Relaxed surfaces of SrNaP (P4/nmm)

Miller indices refer to the conventional cell with roughly a = 4.5 Å, c = 7.8 Å. A slab's termination, or an adsorbate's site, needn't be the most stable one. Unless it was free, the lattice is the bulk crystal's, which may come from another functional.

A (001) slab (4 Na, 4 P and 4 Sr atoms), relaxed in r2SCAN+rVV10:
12
Lattice="4.4386 0 0 0 4.4386 0 0 0 28.4763" pbc="T T F"
Sr 1.11 1.11 7.705
P 3.329 3.329 8.414
Na 3.329 1.11 10.385
Na 1.11 3.329 10.385
P 1.11 1.11 12.335
Sr 3.329 3.329 13.067
Sr 1.11 1.11 15.409
P 3.329 3.329 16.142
Na 3.329 1.11 18.092
Na 1.11 3.329 18.092
P 1.11 1.11 20.063
Sr 3.329 3.329 20.772

A (001) slab (4 Na, 4 P and 4 Sr atoms), relaxed in r2SCAN+rVV10:
12
Lattice="4.4386 0 0 0 4.4386 0 0 0 30.8173" pbc="T T F"
Na 3.329 1.11 7.892
P 1.11 1.11 9.664
Sr 3.329 3.329 10.378
Sr 1.11 1.11 12.724
P 3.329 3.329 13.46
Na 3.329 1.11 15.409
Na 1.11 3.329 15.408
P 1.11 1.11 17.357
Sr 3.329 3.329 18.093
Sr 1.11 1.11 20.439
P 3.329 3.329 21.154
Na 1.11 3.329 22.925

A (111) slab (10 Na, 10 P and 10 Sr atoms), relaxed in r2SCAN+rVV10:
30
Lattice="6.2772 0 0 3.1386 8.3231 0 0 0 28.4644" pbc="T T F"
P 6.277 0.151 7.894
Sr 3.139 0.783 8.007
Na 4.551 6.039 8.255
Na 8.004 6.039 8.255
Sr 6.277 2.816 9.028
P 3.139 3.625 9.147
P 6.277 7.132 10.517
Sr 3.139 7.828 10.898
Na 4.7 4.804 11.303
Na 7.855 4.804 11.303
Sr 3.139 1.677 11.763
P 6.277 2.386 12.079
P 3.139 5.998 13.543
Sr 6.277 6.653 13.778
Na 1.579 3.589 14.232
Na 4.698 3.589 14.232
Sr 6.277 0.525 14.686
P 3.139 1.18 14.921
P 6.277 4.792 16.386
Sr 3.139 5.501 16.701
Na 1.578 2.374 17.161
Na 4.7 2.374 17.161
Sr 6.277 7.673 17.567
P 6.277 0.046 17.947
P 3.139 3.553 19.318
Sr 6.277 4.362 19.436
Na 1.727 1.139 20.209
Na 4.551 1.139 20.209
Sr 3.139 6.395 20.457
P 6.277 7.027 20.57

A (110) slab (10 Na, 10 P and 10 Sr atoms), relaxed in r2SCAN+rVV10:
30
Lattice="6.2772 0 0 0 7.7086 0 0 0 31.0929" pbc="T T F"
Na 4.708 0 7.709
P 6.167 1.974 9.289
P 3.249 5.735 9.289
Sr 3.104 2.74 9.397
Sr 0.034 4.969 9.397
Na 1.569 0 10.609
Na 4.708 0 10.852
P 3.108 1.961 12.413
Sr 6.263 2.656 12.43
Sr 3.153 5.052 12.43
P 0.03 5.748 12.413
Na 1.569 0 13.941
Na 4.708 0 13.983
P 6.264 1.938 15.546
Sr 3.126 2.685 15.546
Sr 0.012 5.024 15.546
P 3.152 5.771 15.546
Na 4.708 0 17.11
Na 1.569 0 17.152
P 3.108 1.961 18.68
Sr 6.263 2.656 18.663
Sr 3.153 5.052 18.663
P 0.03 5.748 18.68
Na 4.708 0 20.241
Na 1.569 0 20.484
Sr 3.104 2.74 21.696
Sr 0.034 4.969 21.696
P 6.167 1.974 21.803
P 3.249 5.735 21.803
Na 4.708 0 23.384

A (101) slab (8 Na, 8 P and 8 Sr atoms), relaxed in r2SCAN+rVV10:
24
Lattice="4.4386 0 0 0 8.8952 0 0 0 30.031" pbc="T T F"
Sr 1.11 1.782 8.003
Na 1.11 7.001 8.081
P 3.329 0.06 9.095
P 1.11 4.357 9.374
Na 3.329 5.993 9.922
Sr 3.329 2.719 10.884
Sr 1.11 8.365 11.505
Na 1.11 5.035 12.132
P 1.11 2.163 13.108
P 3.329 6.724 13.054
Na 3.329 3.92 14.067
Sr 3.329 0.456 14.636
Sr 1.11 6.26 15.395
Na 1.11 2.796 15.964
P 3.329 4.553 16.923
P 1.11 8.887 16.977
Na 3.329 1.681 17.899
Sr 3.329 7.247 18.526
Sr 1.11 3.997 19.147
Na 1.11 0.723 20.109
P 3.329 2.359 20.657
P 1.11 6.656 20.936
Na 3.329 8.61 21.95
Sr 3.329 4.934 22.028

A (211) slab (12 Na, 12 P and 12 Sr atoms), relaxed in r2SCAN+rVV10:
36
Lattice="8.8952 0 0 4.4297 8.8817 0 0 0 26.9229" pbc="T T F"
Na 3.292 4.961 7.465
P 4.749 7.246 7.868
Na 11.106 8.364 8.081
Sr 7.293 6.132 8.569
Sr 1.662 0.779 8.961
P 2.177 3.762 9.697
P 8.816 8.447 9.677
Na 8.408 2.957 10.209
Sr 4.752 2.5 10.548
Sr 3.989 6.409 10.677
Na 9.563 5.844 10.918
P 6.687 4.901 11.369
P 8.965 0.568 11.679
Na 10.619 8.634 11.928
Sr 7.155 8.109 12.332
Sr 1.754 2.996 12.777
Na 7.22 2.474 13.065
P 11.133 6.09 13.421
P 4.442 1.67 13.501
Na 8.356 5.286 13.858
Sr 4.926 4.763 14.146
Sr 12.851 8.532 14.591
Na 9.386 8.007 14.995
P 6.611 7.192 15.244
P 8.889 2.859 15.554
Na 6.013 1.915 16.005
Sr 2.691 1.351 16.246
Sr 10.824 5.26 16.375
Na 7.167 4.803 16.714
P 4.503 3.997 17.226
P 11.189 8.194 17.246
Sr 5.018 6.98 17.962
Sr 8.283 1.627 18.354
Na 8.899 8.277 18.842
P 1.932 0.513 19.054
Na 3.388 2.798 19.458
